Relaxed structures from a DFT study of the etch step (*Si)Si(OH)3 + HF(g) → *SiH + SiF(OH)3(g) (HF breaking the last Si-Si back bond) on Si(111), with one H on each top Si atom

They can include metastable forms, forms that only their symmetry keeps from distorting, and reference structures, such as a clean host or a free molecule. Many lattices were held, and may come from another functional. Learned potentials proposed many of the starting structures, and made any amorphous part.

A slab (1 F, 21 H, 3 O and 55 Si atoms), relaxed in r2SCAN+rVV10 with the first 27 atoms held:
80
Lattice="11.531 0 0 -5.7655 9.9861 0 0 0 27.5" pbc="T T F"
H 1.922 1.11 6
H 5.765 1.11 6
H 9.609 1.11 6
H 0 4.438 6
H 3.844 4.438 6
H 7.687 4.438 6
H -1.922 7.767 6
H 1.922 7.767 6
H 5.766 7.767 6
Si 1.922 1.11 7.496
Si 5.765 1.11 7.496
Si 9.609 1.11 7.496
Si 0 4.438 7.496
Si 3.844 4.438 7.496
Si 7.687 4.438 7.496
Si -1.922 7.767 7.496
Si 1.922 7.767 7.496
Si 5.766 7.767 7.496
Si 0 0 8.28
Si 3.844 0 8.28
Si 7.687 0 8.28
Si -1.922 3.329 8.28
Si 1.922 3.329 8.28
Si 5.766 3.329 8.28
Si -3.844 6.657 8.28
Si 0 6.657 8.28
Si 3.844 6.657 8.28
Si 0.002 -0.001 10.626
Si 3.843 0.002 10.628
Si 7.688 0.002 10.629
Si 1.924 3.327 10.629
Si 5.764 3.328 10.631
Si 9.607 3.328 10.628
Si -0.003 6.66 10.626
Si 3.847 6.657 10.628
Si 7.687 6.655 10.627
Si 0 2.219 11.409
Si 3.844 2.217 11.425
Si 7.686 2.22 11.419
Si -1.921 5.546 11.414
Si 1.92 5.55 11.4
Si 5.768 5.547 11.419
Si -3.842 8.873 11.407
Si 0 8.878 11.411
Si 3.845 8.877 11.411
Si 1.929 5.546 13.746
Si 0.001 2.212 13.757
Si 3.842 2.22 13.78
Si 7.684 2.222 13.771
Si -1.93 5.549 13.764
Si 5.766 5.546 13.77
Si -3.842 8.871 13.754
Si -0.009 8.884 13.761
Si 3.854 8.88 13.76
Si 1.918 1.098 14.523
Si 5.768 1.11 14.541
Si 9.608 1.111 14.525
Si 0.003 4.437 14.502
Si 3.842 4.443 14.537
Si 7.687 4.438 14.543
Si -1.922 7.766 14.529
Si 1.921 7.771 14.495
Si 5.771 7.766 14.529
H 1.884 1.069 16.015
H 5.78 1.084 16.033
H 9.617 1.107 16.021
H 0.015 4.438 16.006
H 7.703 4.445 16.035
H -1.923 7.77 16.023
H 1.916 7.768 15.998
H 5.775 7.779 16.022
Si 3.824 4.47 16.877
H 3.255 6.653 16.952
H 1.67 3.714 17.16
O 2.572 3.518 17.438
O 5.154 3.791 17.504
O 3.739 5.989 17.452
H 5.077 2.863 17.773
H 3.145 2.048 17.88
F 3.788 1.366 18.051

A slab (1 F, 21 H, 3 O and 55 Si atoms), relaxed in r2SCAN+rVV10 with the first 27 atoms held:
80
Lattice="11.531 0 0 -5.7655 9.9861 0 0 0 27.5" pbc="T T F"
H 1.922 1.11 6
H 5.765 1.11 6
H 9.609 1.11 6
H 0 4.438 6
H 3.844 4.438 6
H 7.687 4.438 6
H -1.922 7.767 6
H 1.922 7.767 6
H 5.766 7.767 6
Si 1.922 1.11 7.496
Si 5.765 1.11 7.496
Si 9.609 1.11 7.496
Si 0 4.438 7.496
Si 3.844 4.438 7.496
Si 7.687 4.438 7.496
Si -1.922 7.767 7.496
Si 1.922 7.767 7.496
Si 5.766 7.767 7.496
Si 0 0 8.28
Si 3.844 0 8.28
Si 7.687 0 8.28
Si -1.922 3.329 8.28
Si 1.922 3.329 8.28
Si 5.766 3.329 8.28
Si -3.844 6.657 8.28
Si 0 6.657 8.28
Si 3.844 6.657 8.28
Si 0.001 0.001 10.627
Si 3.844 0 10.627
Si 7.688 0 10.627
Si -1.92 3.327 10.628
Si 1.922 3.33 10.631
Si 5.765 3.326 10.628
Si -3.843 6.657 10.623
Si 0.003 6.657 10.629
Si 3.841 6.657 10.629
Si 0.003 2.218 11.419
Si 3.843 2.217 11.417
Si 7.689 2.218 11.413
Si -1.921 5.547 11.405
Si 1.923 5.546 11.428
Si 5.767 5.547 11.404
Si -3.843 8.873 11.407
Si 0.001 8.878 11.411
Si 3.846 8.877 11.412
Si 5.77 5.549 13.749
Si 0.006 2.21 13.772
Si 3.841 2.209 13.769
Si 7.689 2.216 13.762
Si -1.922 5.546 13.751
Si 1.922 5.55 13.787
Si -3.843 8.87 13.753
Si 0.002 8.876 13.759
Si 3.845 8.877 13.76
Si 1.924 1.093 14.533
Si 5.769 1.106 14.526
Si 9.61 1.107 14.527
Si -0.007 4.434 14.521
Si 3.855 4.433 14.511
Si 7.689 4.437 14.515
Si -1.92 7.763 14.516
Si 1.924 7.775 14.531
Si 5.767 7.764 14.519
H 1.926 1.051 16.023
H 5.771 1.106 16.022
H 9.606 1.105 16.022
H -0.058 4.438 16.016
H 3.901 4.443 16.005
H 7.687 4.445 16.012
H -1.92 7.757 16.012
H 1.922 7.805 16.023
H 5.77 7.757 16.015
F 1.91 3.147 17.54
H 0.913 5.826 17.537
O 1.815 5.74 17.853
H 4.446 4.398 18.082
Si 2.26 4.343 18.539
O 3.849 4.347 18.833
O 1.449 4.132 19.921
H 1.63 3.35 20.446

A slab (1 F, 21 H, 3 O and 55 Si atoms), relaxed in r2SCAN+rVV10 with the first 27 atoms held:
80
Lattice="11.531 0 0 -5.7655 9.9861 0 0 0 27.5" pbc="T T F"
H 1.922 1.11 6
H 5.765 1.11 6
H 9.609 1.11 6
H 0 4.438 6
H 3.844 4.438 6
H 7.687 4.438 6
H -1.922 7.767 6
H 1.922 7.767 6
H 5.766 7.767 6
Si 1.922 1.11 7.496
Si 5.765 1.11 7.496
Si 9.609 1.11 7.496
Si 0 4.438 7.496
Si 3.844 4.438 7.496
Si 7.687 4.438 7.496
Si -1.922 7.767 7.496
Si 1.922 7.767 7.496
Si 5.766 7.767 7.496
Si 0 0 8.28
Si 3.844 0 8.28
Si 7.687 0 8.28
Si -1.922 3.329 8.28
Si 1.922 3.329 8.28
Si 5.766 3.329 8.28
Si -3.844 6.657 8.28
Si 0 6.657 8.28
Si 3.844 6.657 8.28
Si 3.844 -0.001 10.625
Si 11.53 -0.001 10.628
Si -1.921 3.327 10.628
Si 1.922 3.328 10.63
Si 5.763 3.327 10.629
Si -3.844 6.657 10.626
Si -0.002 6.654 10.627
Si 3.841 6.657 10.629
Si 1.923 9.983 10.627
Si 0.001 2.218 11.416
Si 3.844 2.215 11.418
Si 7.688 2.217 11.407
Si -1.925 5.545 11.415
Si 1.919 5.547 11.417
Si 5.766 5.549 11.41
Si -3.843 8.876 11.407
Si -0.001 8.873 11.404
Si 3.845 8.874 11.419
Si 0.002 8.867 13.749
Si 0.004 2.219 13.768
Si 3.846 2.213 13.77
Si 7.69 2.208 13.754
Si -1.918 5.549 13.767
Si 1.915 5.55 13.768
Si 5.758 5.555 13.759
Si -3.841 8.875 13.752
Si 3.845 8.872 13.773
Si 1.923 1.101 14.529
Si 5.773 1.095 14.515
Si 9.614 1.107 14.524
Si -0.001 4.435 14.537
Si 3.84 4.437 14.519
Si 7.682 4.432 14.5
Si -1.921 7.77 14.523
Si 1.919 7.768 14.533
Si 5.774 7.771 14.532
H 1.917 1.075 16.022
H 5.803 1.071 16.008
H 9.603 1.115 16.02
H -0.01 4.441 16.03
H 7.677 4.425 16.006
H -1.919 7.776 16.017
H 1.89 7.785 16.025
H 5.8 7.776 16.024
Si 3.842 4.42 16.848
H 6.038 3.792 17.05
O 3.845 5.985 17.303
O 5.173 3.591 17.428
O 2.582 3.652 17.532
H 2.722 2.723 17.77
H 4.709 2.096 17.912
F 4.125 1.373 18.127
H 3.596 6.194 18.209

A slab (1 F, 21 H, 3 O and 55 Si atoms), relaxed in r2SCAN+rVV10 with the first 27 atoms held:
80
Lattice="11.531 0 0 -5.7655 9.9861 0 0 0 27.5" pbc="T T F"
H 1.922 1.11 6
H 5.765 1.11 6
H 9.609 1.11 6
H 0 4.438 6
H 3.844 4.438 6
H 7.687 4.438 6
H -1.922 7.767 6
H 1.922 7.767 6
H 5.766 7.767 6
Si 1.922 1.11 7.496
Si 5.765 1.11 7.496
Si 9.609 1.11 7.496
Si 0 4.438 7.496
Si 3.844 4.438 7.496
Si 7.687 4.438 7.496
Si -1.922 7.767 7.496
Si 1.922 7.767 7.496
Si 5.766 7.767 7.496
Si 0 0 8.28
Si 3.844 0 8.28
Si 7.687 0 8.28
Si -1.922 3.329 8.28
Si 1.922 3.329 8.28
Si 5.766 3.329 8.28
Si -3.844 6.657 8.28
Si 0 6.657 8.28
Si 3.844 6.657 8.28
Si 0.002 0 10.626
Si 3.846 0.003 10.627
Si 7.686 0.004 10.629
Si 1.923 3.326 10.628
Si 5.765 3.333 10.63
Si 9.607 3.328 10.629
Si -3.845 6.659 10.627
Si -0.004 6.66 10.625
Si 3.846 6.659 10.627
Si 0 2.22 11.411
Si 3.846 2.22 11.418
Si 7.685 2.221 11.42
Si -1.923 5.547 11.412
Si 1.919 5.55 11.399
Si 5.767 5.551 11.423
Si -3.84 8.879 11.41
Si 0.001 8.878 11.415
Si 3.844 8.88 11.408
Si 1.925 5.545 13.744
Si 0.003 2.209 13.761
Si 3.845 2.223 13.77
Si 7.682 2.222 13.77
Si -1.936 5.553 13.761
Si 5.762 5.554 13.777
Si -3.839 8.882 13.756
Si -0.007 8.885 13.767
Si 3.849 8.881 13.758
Si 1.927 1.109 14.532
Si 5.765 1.112 14.544
Si 9.606 1.112 14.526
Si -0.006 4.438 14.495
Si 3.837 4.442 14.536
Si 7.683 4.439 14.539
Si -1.923 7.768 14.531
Si 1.922 7.767 14.501
Si 5.773 7.779 14.524
H 1.917 1.1 16.026
H 5.767 1.097 16.036
H 9.615 1.104 16.021
H -0.007 4.444 15.998
H 7.71 4.44 16.032
H -1.926 7.766 16.026
H 1.927 7.753 16.005
H 5.78 7.824 16.015
Si 3.801 4.456 16.876
H 1.629 3.846 16.957
H 3.374 6.704 17.125
O 3.986 6.022 17.425
O 5.061 3.66 17.511
O 2.45 3.759 17.453
H 5.817 4.204 17.78
H 5.54 6.268 17.87
F 6.453 6.053 18.045

A slab (1 F, 21 H, 3 O and 55 Si atoms), relaxed in r2SCAN+rVV10 with the first 27 atoms held:
80
Lattice="11.531 0 0 -5.7655 9.9861 0 0 0 27.5" pbc="T T F"
H 1.922 1.11 6
H 5.765 1.11 6
H 9.609 1.11 6
H 0 4.438 6
H 3.844 4.438 6
H 7.687 4.438 6
H -1.922 7.767 6
H 1.922 7.767 6
H 5.766 7.767 6
Si 1.922 1.11 7.496
Si 5.765 1.11 7.496
Si 9.609 1.11 7.496
Si 0 4.438 7.496
Si 3.844 4.438 7.496
Si 7.687 4.438 7.496
Si -1.922 7.767 7.496
Si 1.922 7.767 7.496
Si 5.766 7.767 7.496
Si 0 0 8.28
Si 3.844 0 8.28
Si 7.687 0 8.28
Si -1.922 3.329 8.28
Si 1.922 3.329 8.28
Si 5.766 3.329 8.28
Si -3.844 6.657 8.28
Si 0 6.657 8.28
Si 3.844 6.657 8.28
Si 0.001 0.001 10.627
Si 3.84 0.003 10.627
Si -1.919 3.33 10.628
Si 1.921 3.329 10.629
Si 5.764 3.331 10.63
Si -3.842 6.657 10.626
Si -0.001 6.66 10.627
Si 3.848 6.657 10.629
Si 1.922 9.984 10.625
Si 0.001 2.219 11.418
Si 3.843 2.22 11.419
Si 7.688 2.217 11.401
Si -1.92 5.549 11.412
Si 5.771 5.55 11.421
Si 1.922 5.551 11.41
Si -3.844 8.874 11.412
Si -0.003 8.881 11.41
Si 3.845 8.876 11.411
Si 7.694 2.217 13.744
Si 0.005 2.218 13.772
Si 3.837 2.22 13.773
Si 1.921 5.542 13.76
Si -1.917 5.551 13.76
Si 5.777 5.553 13.775
Si -3.847 8.875 13.759
Si -0.015 8.879 13.76
Si 3.856 8.875 13.759
Si 1.921 1.099 14.535
Si 5.771 1.117 14.514
Si 9.609 1.107 14.52
Si -0.001 4.438 14.532
Si 3.852 4.443 14.526
Si 7.702 4.427 14.516
Si -1.93 7.765 14.534
Si 1.919 7.774 14.492
Si 5.77 7.77 14.544
H 1.915 1.076 16.026
H 5.782 1.127 16.014
H 9.595 1.107 16.016
H 7.748 4.377 16.006
H -0.009 4.456 16.027
H -1.923 7.77 16.027
H 1.893 7.794 15.996
H 5.761 7.787 16.034
Si 3.842 4.54 16.857
H 2.87 6.572 17.008
O 2.791 3.387 17.344
H 5.72 3.402 17.418
O 5.337 4.277 17.531
O 3.527 6.023 17.451
H 6.47 5.512 17.707
F 7.137 6.181 17.733
H 2.515 3.372 18.266

A slab (1 F, 21 H, 3 O and 55 Si atoms), relaxed in r2SCAN+rVV10 with the first 27 atoms held:
80
Lattice="11.531 0 0 -5.7655 9.9861 0 0 0 27.5" pbc="T T F"
H 1.922 1.11 6
H 5.765 1.11 6
H 9.609 1.11 6
H 0 4.438 6
H 3.844 4.438 6
H 7.687 4.438 6
H -1.922 7.767 6
H 1.922 7.767 6
H 5.766 7.767 6
Si 1.922 1.11 7.496
Si 5.765 1.11 7.496
Si 9.609 1.11 7.496
Si 0 4.438 7.496
Si 3.844 4.438 7.496
Si 7.687 4.438 7.496
Si -1.922 7.767 7.496
Si 1.922 7.767 7.496
Si 5.766 7.767 7.496
Si 0 0 8.28
Si 3.844 0 8.28
Si 7.687 0 8.28
Si -1.922 3.329 8.28
Si 1.922 3.329 8.28
Si 5.766 3.329 8.28
Si -3.844 6.657 8.28
Si 0 6.657 8.28
Si 3.844 6.657 8.28
Si 3.844 0 10.625
Si 11.53 0 10.628
Si -1.92 3.328 10.629
Si 1.922 3.329 10.631
Si 5.764 3.328 10.629
Si -3.843 6.658 10.626
Si -0.002 6.655 10.627
Si 3.841 6.658 10.629
Si 1.923 9.983 10.628
Si 0.002 2.218 11.418
Si 3.844 2.216 11.417
Si 7.688 2.217 11.408
Si -1.924 5.546 11.415
Si 1.919 5.548 11.417
Si 5.767 5.55 11.408
Si -3.842 8.877 11.407
Si -0.001 8.875 11.405
Si 3.845 8.875 11.42
Si 0.002 8.869 13.749
Si 0.005 2.219 13.77
Si 3.847 2.215 13.769
Si 7.689 2.208 13.757
Si -1.916 5.549 13.767
Si 1.917 5.551 13.769
Si 5.76 5.557 13.757
Si -3.84 8.877 13.753
Si 3.845 8.873 13.773
Si 1.925 1.103 14.531
Si 5.77 1.097 14.518
Si 9.614 1.107 14.527
Si 0.001 4.435 14.539
Si 3.842 4.439 14.517
Si 7.683 4.433 14.498
Si -1.921 7.77 14.523
Si 1.919 7.77 14.533
Si 5.775 7.773 14.531
H 1.923 1.079 16.024
H 5.792 1.076 16.012
H 9.605 1.111 16.022
H -0.009 4.442 16.032
H 7.68 4.428 16.005
H -1.919 7.775 16.017
H 1.886 7.79 16.025
H 5.803 7.777 16.023
Si 3.857 4.451 16.847
H 6.063 3.853 17.042
O 3.841 6.025 17.274
O 5.204 3.652 17.434
O 2.612 3.677 17.549
H 2.771 2.76 17.818
H 4.765 2.175 17.984
F 4.196 1.452 18.237
H 3.599 6.249 18.179

A free molecule (1 F, 3 H, 3 O and 1 Si atoms), relaxed in r2SCAN+rVV10:
8
pbc="F F F"
Si 0.063 -0.1 0.129
O 0.964 0.765 1.15
H 0.604 1.6 1.454
O 1.129 -0.962 -0.728
H 0.816 -1.72 -1.223
O -0.881 0.899 -0.743
H -1.78 0.623 -0.926
F -0.915 -1.104 0.887
